Relaxed surfaces of Sn2AsTe (R-3m)

Miller indices refer to the conventional cell with roughly a = 4.2 Å, c = 21.1 Å. A slab's termination, or an adsorbate's site, needn't be the most stable one. Unless it was free, the lattice is the bulk crystal's, which may come from another functional.

A (10-14) slab (5 As, 10 Sn and 5 Te atoms), relaxed in r2SCAN+rVV10:
20
Lattice="4.2083 0 0 0 8.5771 0 0 0 26.5223" pbc="T T F"
Te 2.104 2.23 7.048
As 2.104 6.572 7.214
Sn 0 4.475 7.305
Sn 0 8.469 7.475
Sn 2.104 6.626 10.022
As 0 0.021 10.233
Te 0 4.319 10.227
Sn 2.104 2.007 10.291
Sn 0 0.074 13.107
As 2.104 2.065 13.261
Te 2.104 6.353 13.261
Sn 0 4.056 13.415
Sn 2.104 2.123 16.231
As 0 4.108 16.29
Te 0 8.388 16.296
Sn 2.104 6.08 16.501
Sn 0 4.237 19.047
Sn 0 8.232 19.217
As 2.104 6.135 19.309
Te 2.104 1.9 19.474

A (10-17) slab (14 As, 28 Sn and 14 Te atoms), relaxed in r2SCAN+rVV10:
56
Lattice="4.2083 0 0 0 22.1152 0 0 0 30.5866" pbc="T T F"
Te 0 6.474 7.12
Sn 0 15.629 7.928
Sn 2.104 4.605 7.976
As 0 2.429 8.331
As 2.104 13.86 8.361
Sn 0 11.735 8.826
Sn 2.104 0.699 8.981
Te 0 20.486 9.303
Te 2.104 9.496 9.377
Sn 0 7.319 9.993
Sn 2.104 18.476 10.299
As 2.104 5.375 10.633
As 0 16.502 10.58
Sn 0 3.457 10.926
Sn 2.104 14.58 10.982
Te 0 12.427 11.683
Te 2.104 1.264 11.855
Sn 2.104 10.138 12.427
Sn 0 21.191 12.481
As 0 8.283 12.942
As 2.104 19.196 12.936
Sn 2.104 6.309 13.392
Sn 0 17.297 13.477
Te 2.104 15.115 14.146
Te 0 4.139 14.159
Sn 2.104 1.926 14.893
Sn 0 12.979 14.998
As 0 0 15.293
As 2.104 11.058 15.293
Sn 0 9.136 15.588
Sn 2.104 20.189 15.694
Te 2.104 7 16.441
Te 0 17.977 16.428
Sn 0 4.818 17.11
Sn 2.104 15.806 17.195
As 0 13.833 17.645
As 2.104 2.92 17.65
Sn 0 0.924 18.106
Sn 2.104 11.978 18.16
Te 2.104 20.851 18.731
Te 0 9.688 18.904
Sn 2.104 7.535 19.605
Sn 0 18.658 19.66
As 0 5.613 20.007
As 2.104 16.741 19.954
Sn 2.104 3.64 20.287
Sn 0 14.796 20.593
Te 2.104 12.619 21.21
Te 0 1.629 21.283
Sn 2.104 21.416 21.606
Sn 0 10.38 21.761
As 2.104 8.255 22.226
As 0 19.686 22.256
Sn 2.104 17.51 22.611
Sn 0 6.487 22.659
Te 0 15.641 23.466

A (0001) slab (2 As, 4 Sn and 2 Te atoms), relaxed in r2SCAN+rVV10 with the first 3 atoms held:
8
Lattice="4.2083 0 0 -2.1042 3.6445 0 0 0 26.4461" pbc="T T F"
As 2.104 1.215 10.674
Sn 0 0 12.238
Te 0 2.43 14.208
Te 0 0 7.29
Sn 0 2.43 8.964
Sn 2.104 1.215 16.109
As 0 0 17.909
Sn 0 2.43 19.318

A (1 0 -1 10) slab (7 As, 14 Sn and 7 Te atoms), relaxed in r2SCAN+rVV10:
28
Lattice="4.2083 0 0 0 14.0549 0 0 0 26.7591" pbc="T T F"
Sn 0 7.895 7.258
As 2.104 6.2 7.932
Te 0 12.833 7.945
Sn 0 4.2 8.74
Sn 2.104 11.168 9.081
Te 2.104 2.077 9.659
As 0 9.129 9.774
Sn 2.104 7.366 10.397
Sn 0 0.06 10.743
Te 0 5.346 11.475
As 2.104 12.293 11.592
Sn 0 10.478 12.308
Sn 2.104 3.17 12.499
As 0 1.454 13.38
Te 2.104 8.482 13.38
Sn 2.104 13.793 14.26
Sn 0 6.485 14.451
As 2.104 4.67 15.167
Te 0 11.617 15.284
Sn 0 2.848 16.016
Sn 2.104 9.597 16.362
As 0 7.834 16.985
Te 2.104 0.831 17.1
Sn 2.104 5.795 17.678
Sn 0 12.763 18.02
Te 0 4.13 18.814
As 2.104 10.763 18.827
Sn 0 9.068 19.501

A (21-34) slab (8 As, 16 Sn and 8 Te atoms), relaxed in r2SCAN+rVV10:
32
Lattice="7.4738 0 0 2.3696 10.8792 0 0 0 23.7144" pbc="T T F"
Te 3.654 1.591 7.011
As 8.793 7.115 7.224
Sn 7.624 9.755 7.298
Sn 2.353 4.411 7.415
Te 4.917 5.478 8.366
Sn 6.157 2.63 8.518
As 2.387 10.821 8.54
Sn 3.312 8.142 8.74
Sn 2.351 1.182 9.648
Sn 7.678 6.508 9.621
As 1.172 3.81 9.846
Te 6.187 9.265 9.805
Sn 8.834 10.34 11.037
Te 4.96 2.176 11.136
Sn 3.447 4.935 11.17
As 2.329 7.604 11.224
As 1.226 0.575 12.49
Sn 7.581 3.244 12.544
Te 6.069 6.004 12.578
Sn 4.564 8.718 12.678
As 2.383 4.369 13.868
Te 7.211 9.793 13.91
Sn 3.35 1.671 14.094
Sn 8.677 6.997 14.067
Sn 0.243 0.037 14.975
Sn 4.871 5.55 15.196
As 3.538 8.238 15.175
Te 6.111 2.702 15.348
Sn 1.202 3.768 16.299
Sn 5.774 9.303 16.417
As 2.235 1.064 16.491
Te 7.374 6.588 16.703
